Relaxed structures: F-43m InP(110) on Ia-3 Dy2O3(110)

6 cells of InP(110) on 2 of Dy2O3(110), with [1-1-1] along [001]; the film is strained by +3.7% and +3.7% in the plane and −2.3% along its normal. The learned potential PET-MAD placed the film on the substrate, for up to three pairs of terminations. DFT then relaxed up to 6 Å on each side of the interface, with the rest of the substrate held and the rest of the film rigid, and the same atoms of each slab alone.

The interface (80 Dy, 66 In, 120 O and 66 P atoms), relaxed in r2SCAN+rVV10:
332
Lattice="6.1025 8.6302 0 -12.205 8.6302 0 0 0 53.76" pbc="T T F"
O -3.74 7.994 7.045
O 5.414 7.994 7.045
O -7.06 9.449 7.034
O 2.094 9.449 7.034
O -5.233 5.131 7.117
Dy 1.732 5.115 7.078
Dy -1.32 13.746 7.078
O -8.284 13.761 7.117
O -0.434 5.513 7.243
O -3.485 14.143 7.243
Dy -1.75 7.255 7.296
Dy -7.833 11.553 7.279
Dy 1.32 11.553 7.279
Dy -4.801 15.885 7.296
O 2.042 3.065 7.367
O -2.672 3.267 7.43
O -1.009 11.695 7.367
O -5.723 11.897 7.43
Dy -4.907 9.812 7.456
Dy 4.247 9.812 7.456
Dy -4.766 6.594 8.66
Dy 4.388 6.594 8.66
O -9.911 8.537 8.665
O -0.758 8.537 8.665
O -7.12 6.392 8.791
O 2.034 6.392 8.791
O -0.49 2.267 8.949
Dy -1.495 4.277 8.915
O -3.541 10.897 8.949
Dy -4.546 12.907 8.915
Dy -7.655 8.612 8.981
Dy 1.499 8.612 8.981
O -2.559 6.322 9.068
O -5.611 14.952 9.068
O -5.421 8.723 9.316
O 3.733 8.723 9.316
Dy -10.522 10.642 9.267
Dy -1.368 10.642 9.267
O -8.19 10.804 9.306
O 0.964 10.804 9.306
O -2.567 3.245 10.73
O -5.09 5.603 10.707
Dy -1.329 7.393 10.681
O -5.618 11.875 10.73
O -8.141 14.234 10.707
Dy -4.38 16.023 10.681
O -0.474 5.253 10.813
O -3.526 13.883 10.813
Dy -1.348 1.363 10.893
Dy -7.429 5.671 10.909
Dy 1.725 5.671 10.909
Dy -4.399 9.993 10.893
O 2.048 3.466 10.978
O -1.004 12.096 10.978
Dy -4.761 3.39 11.131
O -8.321 7.826 11.052
O 0.833 7.826 11.052
O -11.358 9.418 11.068
O -2.204 9.418 11.068
Dy -7.813 12.021 11.131
O -5.25 8.624 12.444
O 3.904 8.624 12.444
Dy -1.722 4.454 12.522
O -2.324 6.708 12.532
Dy -4.774 13.084 12.522
O -5.375 15.338 12.532
O -8.427 10.47 12.675
O 0.727 10.47 12.675
Dy 1.526 2.158 12.763
Dy -4.577 6.473 12.763
Dy 4.577 6.473 12.763
Dy -1.526 10.788 12.763
O -0.727 2.476 12.852
O -3.779 11.106 12.852
O -6.83 6.237 12.994
O 2.324 6.237 12.994
Dy -7.431 8.491 13.004
Dy 1.722 8.491 13.004
O -3.904 4.321 13.083
O -6.955 12.951 13.083
Dy -1.329 0.94 14.391
Dy -4.38 9.57 14.391
O 2.199 3.51 14.467
O -0.852 5.114 14.477
O -0.852 12.14 14.467
O -3.904 13.744 14.477
Dy -1.722 7.273 14.632
O -11.208 9.486 14.555
O -2.054 9.486 14.555
Dy -7.825 11.588 14.632
Dy 1.329 11.588 14.632
Dy -4.774 15.904 14.632
O -8.679 7.698 14.708
O 0.475 7.698 14.708
O -4.048 7.374 14.786
O 5.106 7.374 14.786
O -6.577 9.716 14.797
O 2.576 9.716 14.797
Dy -7.825 5.533 14.872
Dy 1.329 5.533 14.872
O -3.779 4.233 16.18
O -6.83 12.863 16.18
O -0.997 2.112 16.269
Dy 1.329 2.297 16.259
O -4.048 10.743 16.269
Dy -1.722 10.927 16.259
O -6.577 6.612 16.412
O 2.576 6.612 16.412
Dy -1.526 4.315 16.5
Dy -7.628 8.63 16.5
Dy 1.526 8.63 16.5
Dy -4.577 12.945 16.5
O -8.679 10.648 16.589
O 0.475 10.648 16.589
Dy -4.38 6.334 16.741
O -2.054 6.518 16.731
Dy -7.431 14.964 16.741
O -5.106 15.148 16.731
O 0.727 4.397 16.82
O -2.324 13.028 16.82
Dy -4.38 3.097 18.128
Dy -7.432 11.727 18.128
O -8.679 7.545 18.204
O 0.475 7.545 18.204
O -11.208 9.887 18.214
O -2.054 9.887 18.214
O -6.577 9.563 18.292
O 2.576 9.563 18.292
Dy -1.329 1.357 18.369
Dy -7.431 5.672 18.369
Dy 1.722 5.672 18.369
O -4.048 7.774 18.445
O 5.106 7.774 18.445
Dy -4.38 9.987 18.369
O -2.199 3.516 18.523
O -5.25 5.12 18.534
O -5.25 12.146 18.523
O -8.301 13.75 18.534
Dy -10.876 7.691 18.61
Dy -1.722 7.691 18.61
O 0.843 4.249 19.886
Dy -7.853 8.764 19.949
Dy 1.345 8.789 20.048
O -8.474 11.02 19.976
O -2.177 12.982 19.965
O -2.332 6.116 20.112
O 0.823 11.045 20.106
Dy -4.577 6.456 20.227
Dy 4.575 6.498 20.217
Dy -1.487 10.8 20.209
O -5.386 14.813 20.192
O 2.34 6.804 20.278
Dy -10.685 10.745 20.273
O -6.838 6.798 20.366
O -0.838 8.653 20.433
O -3.746 10.599 20.432
Dy -1.335 4.14 20.463
O -10.041 8.587 20.54
Dy -4.351 12.828 20.459
O -0.756 1.857 20.567
Dy 1.745 5.262 21.803
O -6.951 9.486 21.809
Dy -7.372 5.267 21.945
O -3.905 7.849 21.887
O -5.089 5.182 22.047
Dy -1.707 7.247 22.043
O -8.141 13.788 21.951
O -0.423 5.397 22.144
O 5.184 7.794 22.108
O 2.262 9.48 22.144
Dy -7.763 11.608 22.053
O -0.944 11.727 22.221
O -5.596 12.122 22.195
Dy -4.818 15.94 22.18
O 2.102 3.049 22.322
O -2.498 3.345 22.291
Dy -4.793 9.864 22.324
Dy 1.32 11.597 22.283
O -3.506 14.108 22.353
Dy -1.659 1.253 22.54
O -0.615 8.741 23.139
O 2.14 6.664 23.383
O -9.89 8.78 23.363
O -3.547 11.026 23.623
O -2.618 6.174 23.747
Dy 4.252 6.487 23.665
Dy -4.662 6.753 23.674
Dy -7.596 8.562 23.709
Dy -1.407 4.454 23.846
O -6.951 6.396 23.916
Dy -1.518 10.493 23.946
Dy -4.423 12.955 23.902
Dy 1.339 8.574 23.979
O -5.464 8.723 24.098
O -7.936 10.789 24.107
O -0.299 2.316 24.187
Dy -10.217 10.644 24.206
O -5.761 14.739 24.315
O 0.703 10.795 24.502
O 3.706 8.663 24.596
In -0.302 6.519 26.042
P -2.089 12.781 26.059
P -8.258 13.173 26.068
In -7.096 6.402 26.223
P 4.266 8.599 26.155
P -1.757 8.772 26.231
In -7.122 10.871 26.253
In -0.775 2.284 26.417
P -8.365 8.639 26.381
In -6.443 15.002 26.4
P -2.036 4.418 26.469
In -0.26 10.874 26.591
P -5.099 6.579 27.998
In -3.525 8.746 28.01
P -5.141 10.827 28.023
P 1.133 2.256 28.164
In 2.56 4.501 28.231
In 2.561 8.588 28.238
In -3.502 12.825 28.198
P 1.042 6.551 28.295
In -3.586 4.499 28.377
In -9.737 8.683 28.445
P -4.912 15.059 28.354
P 1.286 10.86 28.491
In -0.478 2.272 30.231
In -6.558 6.529 30.18
P -2.075 8.686 30.217
P 4.194 8.691 30.229
In -6.561 10.841 30.204
P -1.947 4.429 30.337
In -0.522 6.599 30.287
P -8.036 8.683 30.332
In -0.549 10.78 30.313
P -8.078 12.966 30.265
P -1.958 12.979 30.25
In -6.625 15.11 30.296
P 1.079 2.213 32.297
In -3.548 4.371 32.298
In 2.554 4.371 32.298
P -5.024 6.528 32.297
P 1.079 6.528 32.297
In -9.651 8.686 32.298
In -3.548 8.686 32.298
In 2.554 8.686 32.298
P -5.024 10.844 32.297
P 1.079 10.844 32.297
In -3.548 13.001 32.298
P -5.024 15.159 32.297
In -0.497 2.213 34.332
P -1.972 4.371 34.331
In -6.599 6.529 34.332
In -0.497 6.529 34.332
P -8.075 8.686 34.331
P -1.972 8.686 34.331
P 4.13 8.686 34.331
In -6.599 10.844 34.332
In -0.497 10.844 34.332
P -8.075 13.001 34.331
P -1.972 13.001 34.331
In -6.599 15.159 34.332
P 1.079 2.213 36.365
In -3.548 4.371 36.366
In 2.554 4.371 36.366
P -5.024 6.528 36.365
P 1.079 6.528 36.365
In -9.651 8.686 36.366
In -3.548 8.686 36.366
In 2.554 8.686 36.366
P -5.024 10.844 36.365
P 1.079 10.844 36.365
In -3.548 13.001 36.366
P -5.024 15.159 36.365
In -0.497 2.213 38.4
P -1.972 4.371 38.399
In -6.599 6.529 38.4
In -0.497 6.529 38.4
P -8.075 8.686 38.399
P -1.972 8.686 38.399
P 4.13 8.686 38.399
In -6.599 10.844 38.4
In -0.497 10.844 38.4
P -8.075 13.001 38.399
P -1.972 13.001 38.399
In -6.599 15.159 38.4
P 1.079 2.213 40.433
In -3.548 4.371 40.434
In 2.554 4.371 40.434
P -5.024 6.528 40.433
P 1.079 6.528 40.433
In -9.651 8.686 40.434
In -3.548 8.686 40.434
In 2.554 8.686 40.434
P -5.024 10.844 40.433
P 1.079 10.844 40.433
In -3.548 13.001 40.434
P -5.024 15.159 40.433
In -0.512 2.218 42.433
In -6.615 6.533 42.433
In -0.512 6.533 42.433
In -6.615 10.848 42.433
In -0.512 10.848 42.433
In -6.615 15.164 42.433
P -1.998 4.375 42.487
P -8.101 8.69 42.487
P -1.998 8.69 42.487
P 4.104 8.69 42.487
P -8.101 13.005 42.487
P -1.998 13.005 42.487
P 1.083 2.217 44.496
P -5.019 6.533 44.496
P 1.083 6.533 44.496
P -5.019 10.848 44.496
P 1.083 10.848 44.496
P -5.019 15.163 44.496
In -3.567 4.376 44.565
In 2.536 4.376 44.565
In -9.669 8.691 44.565
In -3.567 8.691 44.565
In 2.536 8.691 44.565
In -3.567 13.006 44.565
In -0.911 2.22 46.064
In -7.013 6.535 46.064
In -0.911 6.535 46.064
In -7.013 10.85 46.064
In -0.911 10.85 46.064
In -7.013 15.165 46.064
P -2.111 4.375 46.694
P -8.213 8.69 46.694
P -2.111 8.69 46.694
P 3.991 8.69 46.694
P -8.213 13.005 46.694
P -2.111 13.005 46.694

The strained slab of F-43m InP(110) alone (66 In and 66 P atoms), relaxed in r2SCAN+rVV10:
132
Lattice="6.1025 8.6302 0 -12.205 8.6302 0 0 0 34.56" pbc="T T F"
P -2.142 4.373 6.94
P -8.244 8.688 6.94
P -2.142 8.688 6.94
P 3.96 8.688 6.939
P -8.245 13.003 6.94
P -2.142 13.003 6.94
In -0.946 2.215 7.579
In -7.048 6.53 7.58
In -0.945 6.531 7.579
In -7.048 10.846 7.579
In -0.945 10.846 7.579
In -7.048 15.161 7.579
P 1.056 2.215 9.145
In -3.583 4.372 9.068
In 2.52 4.372 9.068
P -5.046 6.53 9.145
P 1.056 6.53 9.145
In -9.686 8.687 9.067
In -3.583 8.688 9.067
In 2.52 8.688 9.067
P -5.046 10.845 9.145
P 1.057 10.845 9.145
In -3.583 13.003 9.067
P -5.046 15.16 9.145
In -0.536 2.214 11.202
P -2.024 4.371 11.16
In -6.638 6.529 11.203
In -0.536 6.53 11.203
P -8.127 8.686 11.16
P -2.024 8.687 11.161
P 4.078 8.687 11.161
In -6.638 10.845 11.203
In -0.536 10.845 11.202
P -8.126 13.002 11.161
P -2.024 13.002 11.161
In -6.639 15.16 11.203
P 1.054 2.212 13.212
In -3.573 4.37 13.213
In 2.529 4.37 13.213
P -5.049 6.527 13.212
P 1.054 6.527 13.212
In -9.676 8.685 13.213
In -3.573 8.685 13.213
In 2.529 8.685 13.213
P -5.049 10.842 13.212
P 1.054 10.842 13.212
In -3.573 13 13.213
P -5.049 15.157 13.212
In -0.522 2.212 15.247
P -1.997 4.37 15.246
In -6.624 6.527 15.247
In -0.522 6.527 15.247
P -8.1 8.685 15.246
P -1.997 8.685 15.246
P 4.105 8.685 15.246
In -6.624 10.842 15.247
In -0.522 10.842 15.247
P -8.1 13 15.246
P -1.997 13 15.246
In -6.624 15.158 15.247
P 1.054 2.212 17.28
In -3.573 4.37 17.281
In 2.529 4.37 17.281
P -5.049 6.527 17.28
P 1.054 6.527 17.28
In -9.676 8.685 17.281
In -3.573 8.685 17.281
In 2.529 8.685 17.281
P -5.049 10.842 17.28
P 1.054 10.842 17.28
In -3.573 13 17.281
P -5.049 15.157 17.28
In -0.522 2.212 19.315
P -1.997 4.37 19.314
In -6.624 6.527 19.315
In -0.522 6.527 19.315
P -8.1 8.685 19.314
P -1.997 8.685 19.314
P 4.105 8.685 19.314
In -6.624 10.842 19.315
In -0.522 10.842 19.315
P -8.1 13 19.314
P -1.997 13 19.314
In -6.624 15.158 19.315
P 1.054 2.212 21.348
In -3.573 4.37 21.349
In 2.529 4.37 21.349
P -5.049 6.527 21.348
P 1.054 6.527 21.348
In -9.676 8.685 21.349
In -3.573 8.685 21.349
In 2.529 8.685 21.349
P -5.049 10.842 21.348
P 1.054 10.842 21.348
In -3.573 13 21.349
P -5.049 15.157 21.348
In -0.537 2.217 23.348
In -6.64 6.532 23.348
In -0.537 6.532 23.348
In -6.64 10.847 23.348
In -0.537 10.847 23.348
In -6.64 15.162 23.348
P -2.023 4.374 23.402
P -8.126 8.689 23.402
P -2.023 8.689 23.402
P 4.079 8.689 23.402
P -8.126 13.004 23.402
P -2.023 13.004 23.402
P 1.058 2.216 25.411
P -5.044 6.531 25.411
P 1.058 6.531 25.411
P -5.044 10.846 25.411
P 1.058 10.847 25.411
P -5.044 15.162 25.411
In -3.592 4.375 25.48
In 2.511 4.375 25.48
In -9.694 8.69 25.48
In -3.592 8.69 25.48
In 2.511 8.69 25.48
In -3.591 13.005 25.48
In -0.936 2.219 26.979
In -7.038 6.534 26.979
In -0.936 6.534 26.979
In -7.038 10.849 26.979
In -0.936 10.849 26.979
In -7.038 15.164 26.979
P -2.136 4.373 27.609
P -8.239 8.689 27.609
P -2.136 8.689 27.609
P 3.966 8.689 27.609
P -8.239 13.004 27.609
P -2.136 13.004 27.609
